Relaxed structures from a DFT study of HF adsorbed on bare β-Si3N4(0001)

They can include metastable forms and reference structures, such as a clean host or a free molecule. Learned potentials proposed many of the starting structures, and made any amorphous part.

A slab (FH19N60Si45), relaxed in r2SCAN+rVV10 with the first 60 atoms held:
125
Lattice="13.1581 0 0 -6.5791 11.3953 0 0 0 24" pbc="T T F"
H 10.907 0.976 5
H 6.859 1.361 5
H 1.971 1.461 5
H 4.328 4.775 5
H 0.28 5.159 5
H 8.55 5.26 5
H -2.251 8.573 5
H 6.859 8.957 5
H 1.971 9.058 5
H 4.546 1.866 5.36
H -0.657 2.727 5.36
H 9.268 3.005 5.359
H -2.033 5.664 5.36
H 5.922 6.525 5.36
H 2.689 6.803 5.359
H 4.546 9.463 5.36
H -0.657 10.323 5.36
H -3.89 10.602 5.359
N 8.772 0 6.197
Si 10.487 0.212 6.197
Si 7.731 1.379 6.197
Si 1.52 2.207 6.197
N -0.203 2.392 6.197
N 4.609 2.426 6.197
N 8.752 2.779 6.197
N 2.193 3.798 6.197
Si 3.908 4.011 6.197
Si 1.152 5.177 6.197
Si 8.099 6.006 6.197
N -1.97 6.225 6.197
N 6.376 6.191 6.197
N 2.173 6.577 6.197
N -4.386 7.597 6.197
Si -2.672 7.809 6.197
Si 7.731 8.975 6.197
Si 1.52 9.804 6.197
N -0.203 9.989 6.197
N 4.609 10.023 6.197
N -4.406 10.375 6.197
N 4.386 0 7.649
N 10.985 1.02 7.649
N 1.97 1.372 7.649
N 6.782 1.406 7.649
Si 5.059 1.591 7.649
Si -1.152 2.42 7.649
Si 9.251 3.586 7.649
N -2.193 3.799 7.649
N 4.406 4.818 7.649
N 0.203 5.205 7.649
N 8.549 5.171 7.649
Si -1.52 5.389 7.649
Si 5.427 6.218 7.649
Si 2.672 7.384 7.649
N 4.386 7.597 7.649
N -2.173 8.617 7.649
N 1.97 8.969 7.649
N 6.782 9.003 7.649
Si 5.059 9.188 7.649
Si -1.152 10.017 7.649
Si -3.908 11.183 7.649
N 8.773 0.001 9.117
Si 10.5 0.18 9.067
Si 7.746 1.405 9.073
Si 1.502 2.193 9.115
N -0.228 2.359 9.114
N 4.651 2.416 9.112
N 8.744 2.819 9.115
N 2.197 3.789 9.117
Si 3.922 3.983 9.073
Si 1.172 5.194 9.069
Si 8.064 6.006 9.073
N -1.93 6.212 9.113
N 6.344 6.156 9.113
N 2.155 6.618 9.11
N -4.386 7.595 9.12
Si -2.656 7.782 9.073
Si 7.748 9.003 9.073
Si 1.485 9.805 9.071
N -0.236 9.955 9.114
N 4.657 10.015 9.113
N -4.42 10.416 9.109
N 10.909 1.031 10.542
N 6.817 1.332 10.546
N 4.316 4.835 10.54
N 0.236 5.116 10.538
N 8.591 5.229 10.546
N -2.247 8.612 10.547
N 6.813 8.914 10.544
N 2.022 9.045 10.542
N 4.384 0.003 10.582
N 1.953 1.409 10.599
Si 5.078 1.582 10.636
Si -1.188 2.42 10.571
Si 9.243 3.611 10.636
N -2.194 3.803 10.611
Si -1.486 5.388 10.632
Si 5.397 6.204 10.633
Si 2.666 7.414 10.632
N 4.382 7.599 10.585
Si 5.084 9.17 10.634
Si -1.183 10.003 10.637
Si -3.912 11.201 10.639
Si 7.95 1.464 11.796
Si 3.859 3.784 11.794
Si 1.408 5.259 11.76
Si 7.898 6.135 11.799
Si -2.709 7.561 11.798
Si -5.2 9.024 11.791
Si 1.322 9.948 11.792
Si 3.859 11.357 11.778
N -0.212 2.374 11.988
N 4.65 2.413 12.026
N 8.776 2.814 12.044
N -1.925 6.186 12.045
N 6.319 6.171 12.039
N 2.161 6.644 12.03
N -0.256 9.977 12.041
N 4.649 9.993 12.035
N -4.335 10.341 12.016
Si 1.479 2.188 12.061
N 2.191 3.813 12.234
N 8.772 7.56 12.264
N 2.188 11.391 12.254
H -0.665 2.813 12.783
F 1.89 1.436 13.376

A slab (FH19N60Si45), relaxed in r2SCAN+rVV10 with the first 60 atoms held:
125
Lattice="13.1581 0 0 -6.5791 11.3953 0 0 0 24" pbc="T T F"
H 10.907 0.976 5
H 6.859 1.361 5
H 1.971 1.461 5
H 4.328 4.775 5
H 0.28 5.159 5
H 8.55 5.26 5
H -2.251 8.573 5
H 6.859 8.957 5
H 1.971 9.058 5
H 4.546 1.866 5.36
H -0.657 2.727 5.36
H 9.268 3.005 5.359
H -2.033 5.664 5.36
H 5.922 6.525 5.36
H 2.689 6.803 5.359
H 4.546 9.463 5.36
H -0.657 10.323 5.36
H -3.89 10.602 5.359
N 8.772 0 6.197
Si 10.487 0.212 6.197
Si 7.731 1.379 6.197
Si 1.52 2.207 6.197
N -0.203 2.392 6.197
N 4.609 2.426 6.197
N 8.752 2.779 6.197
N 2.193 3.798 6.197
Si 3.908 4.011 6.197
Si 1.152 5.177 6.197
Si 8.099 6.006 6.197
N -1.97 6.225 6.197
N 6.376 6.191 6.197
N 2.173 6.577 6.197
N -4.386 7.597 6.197
Si -2.672 7.809 6.197
Si 7.731 8.975 6.197
Si 1.52 9.804 6.197
N -0.203 9.989 6.197
N 4.609 10.023 6.197
N -4.406 10.375 6.197
N 4.386 0 7.649
N 10.985 1.02 7.649
N 1.97 1.372 7.649
N 6.782 1.406 7.649
Si 5.059 1.591 7.649
Si -1.152 2.42 7.649
Si 9.251 3.586 7.649
N -2.193 3.799 7.649
N 4.406 4.818 7.649
N 0.203 5.205 7.649
N 8.549 5.171 7.649
Si -1.52 5.389 7.649
Si 5.427 6.218 7.649
Si 2.672 7.384 7.649
N 4.386 7.597 7.649
N -2.173 8.617 7.649
N 1.97 8.969 7.649
N 6.782 9.003 7.649
Si 5.059 9.188 7.649
Si -1.152 10.017 7.649
Si -3.908 11.183 7.649
Si 10.488 0.184 9.07
Si 7.746 1.412 9.113
Si 1.479 2.204 9.073
N -0.235 2.358 9.116
N 4.633 2.416 9.115
N 8.739 2.821 9.105
N 2.189 3.798 9.133
Si 3.911 3.985 9.057
Si 1.163 5.212 9.074
Si 8.075 6.002 9.075
N -1.926 6.222 9.108
N 6.347 6.152 9.112
N 2.167 6.615 9.116
N 8.769 7.599 9.109
Si -2.662 7.784 9.07
Si 7.744 8.999 9.073
Si 1.485 9.803 9.079
N -0.244 9.953 9.118
N 4.651 10.013 9.108
N -4.424 10.423 9.117
N 2.183 11.388 9.112
N 10.892 1.029 10.53
N 4.345 4.812 10.531
N 0.221 5.135 10.539
N 8.616 5.24 10.537
N -2.283 8.631 10.546
N 6.815 8.914 10.546
N 4.378 0.004 10.634
N 2.013 1.444 10.56
N 6.817 1.363 10.575
Si 5.124 1.542 10.559
Si -1.21 2.402 10.625
Si 9.238 3.579 10.649
N 10.958 3.802 10.569
Si -1.521 5.373 10.626
Si 5.425 6.22 10.633
Si 2.678 7.42 10.634
N 4.392 7.597 10.593
N 2.009 9.027 10.555
Si 5.079 9.191 10.638
Si -1.17 9.984 10.649
Si -3.924 11.2 10.641
Si 1.269 2.342 11.786
Si 3.761 3.88 11.775
Si 1.315 5.279 11.809
Si 7.919 6.119 11.8
Si -2.711 7.564 11.794
Si -5.207 9.047 11.796
Si 1.331 9.987 11.8
Si 3.824 11.376 11.777
N -0.3 2.385 12.048
N 4.584 2.466 11.975
N 8.729 2.84 12.024
N 6.334 6.15 12.04
N -1.918 6.197 12.038
N 2.242 6.564 12.03
N -0.252 9.909 12.039
N 4.652 10.022 12.024
N -4.415 10.418 12.046
Si 7.781 1.522 12.06
N 8.761 0.01 12.236
N 2.13 3.792 12.283
N 8.768 7.58 12.26
H 4.504 1.891 12.806
F 6.758 1.407 13.274

A slab (FH19N60Si45), relaxed in r2SCAN+rVV10 with the first 60 atoms held:
125
Lattice="13.1581 0 0 -6.5791 11.3953 0 0 0 24" pbc="T T F"
H 10.907 0.976 5
H 6.859 1.361 5
H 1.971 1.461 5
H 4.328 4.775 5
H 0.28 5.159 5
H 8.55 5.26 5
H -2.251 8.573 5
H 6.859 8.957 5
H 1.971 9.058 5
H 4.546 1.866 5.36
H -0.657 2.727 5.36
H 9.268 3.005 5.359
H -2.033 5.664 5.36
H 5.922 6.525 5.36
H 2.689 6.803 5.359
H 4.546 9.463 5.36
H -0.657 10.323 5.36
H -3.89 10.602 5.359
N 8.772 0 6.197
Si 10.487 0.212 6.197
Si 7.731 1.379 6.197
Si 1.52 2.207 6.197
N -0.203 2.392 6.197
N 4.609 2.426 6.197
N 8.752 2.779 6.197
N 2.193 3.798 6.197
Si 3.908 4.011 6.197
Si 1.152 5.177 6.197
Si 8.099 6.006 6.197
N -1.97 6.225 6.197
N 6.376 6.191 6.197
N 2.173 6.577 6.197
N -4.386 7.597 6.197
Si -2.672 7.809 6.197
Si 7.731 8.975 6.197
Si 1.52 9.804 6.197
N -0.203 9.989 6.197
N 4.609 10.023 6.197
N -4.406 10.375 6.197
N 4.386 0 7.649
N 10.985 1.02 7.649
N 1.97 1.372 7.649
N 6.782 1.406 7.649
Si 5.059 1.591 7.649
Si -1.152 2.42 7.649
Si 9.251 3.586 7.649
N -2.193 3.799 7.649
N 4.406 4.818 7.649
N 0.203 5.205 7.649
N 8.549 5.171 7.649
Si -1.52 5.389 7.649
Si 5.427 6.218 7.649
Si 2.672 7.384 7.649
N 4.386 7.597 7.649
N -2.173 8.617 7.649
N 1.97 8.969 7.649
N 6.782 9.003 7.649
Si 5.059 9.188 7.649
Si -1.152 10.017 7.649
Si -3.908 11.183 7.649
N 8.771 0.005 9.119
Si 10.497 0.177 9.065
Si 7.744 1.408 9.074
Si 1.497 2.22 9.06
N -0.232 2.354 9.116
N 4.641 2.418 9.109
N 8.742 2.823 9.117
N 2.182 3.801 9.126
Si 3.914 3.992 9.073
Si 1.15 5.223 9.124
Si 8.065 6.005 9.074
N -1.936 6.21 9.109
N 6.349 6.165 9.108
N 2.161 6.621 9.11
N -4.386 7.595 9.122
Si -2.657 7.78 9.073
Si 7.746 8.999 9.073
Si 1.488 9.802 9.075
N -0.236 9.961 9.114
N 4.656 10.018 9.111
N -4.425 10.42 9.114
N 6.808 1.332 10.545
N 1.966 1.425 10.542
N 4.335 4.843 10.527
N -2.269 8.64 10.541
N 6.813 8.933 10.541
N 2.034 9.041 10.535
N 4.374 0.011 10.592
N 10.914 1.015 10.551
Si 5.073 1.591 10.634
Si -1.213 2.407 10.563
Si 9.232 3.612 10.646
N 10.961 3.792 10.621
N 0.231 5.15 10.592
N 8.579 5.231 10.553
Si -1.49 5.39 10.634
Si 5.405 6.218 10.628
Si 2.67 7.389 10.647
N 4.389 7.603 10.574
Si 5.08 9.169 10.63
Si -1.181 10.012 10.633
Si -3.915 11.201 10.636
Si 7.948 1.442 11.795
Si 1.465 2.433 11.775
Si 3.874 3.819 11.787
Si 7.901 6.169 11.797
Si -2.741 7.593 11.79
Si -5.226 9.081 11.801
Si 1.323 9.908 11.799
Si 3.85 11.338 11.785
N -0.189 2.38 12.002
N 4.616 2.415 12.022
N 8.775 2.791 12.042
N -2.043 6.18 12.008
N 6.321 6.183 12.04
N 2.147 6.673 12.035
N -0.257 9.976 12.036
N 4.665 9.99 12.042
N -4.416 10.439 12.046
Si 1.19 5.368 12.056
N 2.223 3.855 12.247
N 8.743 7.62 12.265
N 2.181 11.367 12.255
H -0.548 3.013 12.716
F 0.223 5.123 13.296

A slab (FH19N60Si45), relaxed in r2SCAN+rVV10 with the first 60 atoms held:
125
Lattice="13.1581 0 0 -6.5791 11.3953 0 0 0 24" pbc="T T F"
H 10.907 0.976 5
H 6.859 1.361 5
H 1.971 1.461 5
H 4.328 4.775 5
H 0.28 5.159 5
H 8.55 5.26 5
H -2.251 8.573 5
H 6.859 8.957 5
H 1.971 9.058 5
H 4.546 1.866 5.36
H -0.657 2.727 5.36
H 9.268 3.005 5.359
H -2.033 5.664 5.36
H 5.922 6.525 5.36
H 2.689 6.803 5.359
H 4.546 9.463 5.36
H -0.657 10.323 5.36
H -3.89 10.602 5.359
N 8.772 0 6.197
Si 10.487 0.212 6.197
Si 7.731 1.379 6.197
Si 1.52 2.207 6.197
N -0.203 2.392 6.197
N 4.609 2.426 6.197
N 8.752 2.779 6.197
N 2.193 3.798 6.197
Si 3.908 4.011 6.197
Si 1.152 5.177 6.197
Si 8.099 6.006 6.197
N -1.97 6.225 6.197
N 6.376 6.191 6.197
N 2.173 6.577 6.197
N -4.386 7.597 6.197
Si -2.672 7.809 6.197
Si 7.731 8.975 6.197
Si 1.52 9.804 6.197
N -0.203 9.989 6.197
N 4.609 10.023 6.197
N -4.406 10.375 6.197
N 4.386 0 7.649
N 10.985 1.02 7.649
N 1.97 1.372 7.649
N 6.782 1.406 7.649
Si 5.059 1.591 7.649
Si -1.152 2.42 7.649
Si 9.251 3.586 7.649
N -2.193 3.799 7.649
N 4.406 4.818 7.649
N 0.203 5.205 7.649
N 8.549 5.171 7.649
Si -1.52 5.389 7.649
Si 5.427 6.218 7.649
Si 2.672 7.384 7.649
N 4.386 7.597 7.649
N -2.173 8.617 7.649
N 1.97 8.969 7.649
N 6.782 9.003 7.649
Si 5.059 9.188 7.649
Si -1.152 10.017 7.649
Si -3.908 11.183 7.649
Si 10.502 0.194 9.075
Si 7.748 1.399 9.07
Si 1.483 2.204 9.113
N -0.234 2.36 9.105
N 4.66 2.409 9.119
N 8.732 2.818 9.108
N 2.204 3.793 9.112
Si 3.926 3.981 9.08
Si 1.175 5.193 9.069
Si 8.063 5.999 9.075
N -1.925 6.214 9.116
N 6.345 6.166 9.116
N 2.161 6.619 9.108
N -4.384 7.594 9.134
Si -2.649 7.775 9.073
Si 7.751 8.992 9.057
Si 1.493 9.804 9.073
N -0.236 9.95 9.117
N 4.657 10.018 9.112
N -4.409 10.401 9.115
N 2.193 11.392 9.109
N 10.891 1.044 10.537
N 6.825 1.305 10.546
N 0.242 5.12 10.53
N 8.6 5.221 10.539
N 2.03 9.042 10.546
N 6.818 8.954 10.532
N 1.99 1.423 10.575
Si 5.097 1.592 10.649
Si -1.14 2.413 10.649
Si 9.266 3.594 10.626
N 10.966 3.791 10.569
N 4.336 4.823 10.555
Si -1.476 5.348 10.625
Si 5.394 6.206 10.635
Si 2.659 7.4 10.639
N 4.383 7.602 10.593
N -2.257 8.618 10.56
Si 5.058 9.185 10.633
Si -1.159 9.994 10.642
Si -3.897 11.263 10.559
N -2.192 11.387 10.635
Si 10.478 0.001 11.8
Si 7.963 1.467 11.794
Si 3.844 3.756 11.8
Si 1.394 5.221 11.777
Si 7.929 6.096 11.809
Si -2.663 7.525 11.786
Si 7.918 8.915 11.776
Si 1.347 9.96 11.796
N -0.245 2.342 12.024
N 4.703 2.424 12.039
N 8.75 2.838 12.038
N -1.916 6.145 12.048
N 6.353 6.257 12.031
N 2.153 6.614 12.024
N -0.236 9.96 12.046
N 4.665 10.008 12.041
N -4.426 10.334 11.975
Si 1.37 2.179 12.059
N 2.189 3.784 12.236
N 8.788 0.005 12.26
N -4.349 7.546 12.283
H -3.884 10.548 12.805
F 1.982 1.349 13.273

A slab (FH19N60Si45), relaxed in r2SCAN+rVV10 with the first 60 atoms held:
125
Lattice="13.1581 0 0 -6.5791 11.3953 0 0 0 24" pbc="T T F"
H 10.907 0.976 5
H 6.859 1.361 5
H 1.971 1.461 5
H 4.328 4.775 5
H 0.28 5.159 5
H 8.55 5.26 5
H -2.251 8.573 5
H 6.859 8.957 5
H 1.971 9.058 5
H 4.546 1.866 5.36
H -0.657 2.727 5.36
H 9.268 3.005 5.359
H -2.033 5.664 5.36
H 5.922 6.525 5.36
H 2.689 6.803 5.359
H 4.546 9.463 5.36
H -0.657 10.323 5.36
H -3.89 10.602 5.359
N 8.772 0 6.197
Si 10.487 0.212 6.197
Si 7.731 1.379 6.197
Si 1.52 2.207 6.197
N -0.203 2.392 6.197
N 4.609 2.426 6.197
N 8.752 2.779 6.197
N 2.193 3.798 6.197
Si 3.908 4.011 6.197
Si 1.152 5.177 6.197
Si 8.099 6.006 6.197
N -1.97 6.225 6.197
N 6.376 6.191 6.197
N 2.173 6.577 6.197
N -4.386 7.597 6.197
Si -2.672 7.809 6.197
Si 7.731 8.975 6.197
Si 1.52 9.804 6.197
N -0.203 9.989 6.197
N 4.609 10.023 6.197
N -4.406 10.375 6.197
N 4.386 0 7.649
N 10.985 1.02 7.649
N 1.97 1.372 7.649
N 6.782 1.406 7.649
Si 5.059 1.591 7.649
Si -1.152 2.42 7.649
Si 9.251 3.586 7.649
N -2.193 3.799 7.649
N 4.406 4.818 7.649
N 0.203 5.205 7.649
N 8.549 5.171 7.649
Si -1.52 5.389 7.649
Si 5.427 6.218 7.649
Si 2.672 7.384 7.649
N 4.386 7.597 7.649
N -2.173 8.617 7.649
N 1.97 8.969 7.649
N 6.782 9.003 7.649
Si 5.059 9.188 7.649
Si -1.152 10.017 7.649
Si -3.908 11.183 7.649
N 8.762 0.003 9.126
Si 10.493 0.194 9.072
Si 7.73 1.424 9.124
Si 1.486 2.206 9.074
N -0.23 2.367 9.108
N 4.643 2.411 9.109
N 8.74 2.823 9.11
N 2.193 3.796 9.122
Si 3.922 3.981 9.073
Si 1.167 5.201 9.073
Si 8.067 6.004 9.075
N -1.923 6.22 9.11
N 6.343 6.163 9.114
N 2.155 6.622 9.113
N -4.387 7.602 9.119
Si -2.661 7.774 9.065
Si 7.744 9.005 9.074
Si 1.497 9.818 9.06
N -0.232 9.951 9.116
N 4.641 10.015 9.109
N -4.417 10.42 9.118
N 10.914 1.045 10.527
N 4.31 4.842 10.541
N 0.234 5.135 10.541
N 8.613 5.242 10.535
N 6.808 8.929 10.545
N 1.967 9.022 10.541
N 2 1.432 10.552
N 6.809 1.352 10.591
Si 5.09 1.591 10.635
Si -1.174 2.419 10.628
Si 9.249 3.591 10.647
N -2.189 3.805 10.574
Si -1.499 5.372 10.63
Si 5.398 6.214 10.633
Si 2.664 7.403 10.636
N 4.374 7.608 10.592
N -2.244 8.612 10.551
Si 5.073 9.188 10.634
Si -1.212 10.004 10.563
Si -3.926 11.209 10.646
N -2.197 11.389 10.622
Si 10.453 0.021 11.787
Si 1.322 2.371 11.797
Si 3.838 3.796 11.79
Si 1.353 5.283 11.801
Si 7.902 6.11 11.799
Si -2.73 7.54 11.785
Si -5.21 9.038 11.794
Si 1.464 10.03 11.775
N -0.258 2.385 12.04
N 4.535 2.382 12.007
N 8.726 2.874 12.035
N -1.913 6.192 12.042
N 6.322 6.178 12.036
N 2.162 6.642 12.047
N -0.189 9.976 12.002
N 4.616 10.013 12.022
N -4.383 10.387 12.042
Si 7.769 1.569 12.056
N 8.801 0.056 12.247
N 2.164 3.823 12.265
N 8.76 7.569 12.255
H -0.548 10.608 12.717
F 6.803 1.325 13.296
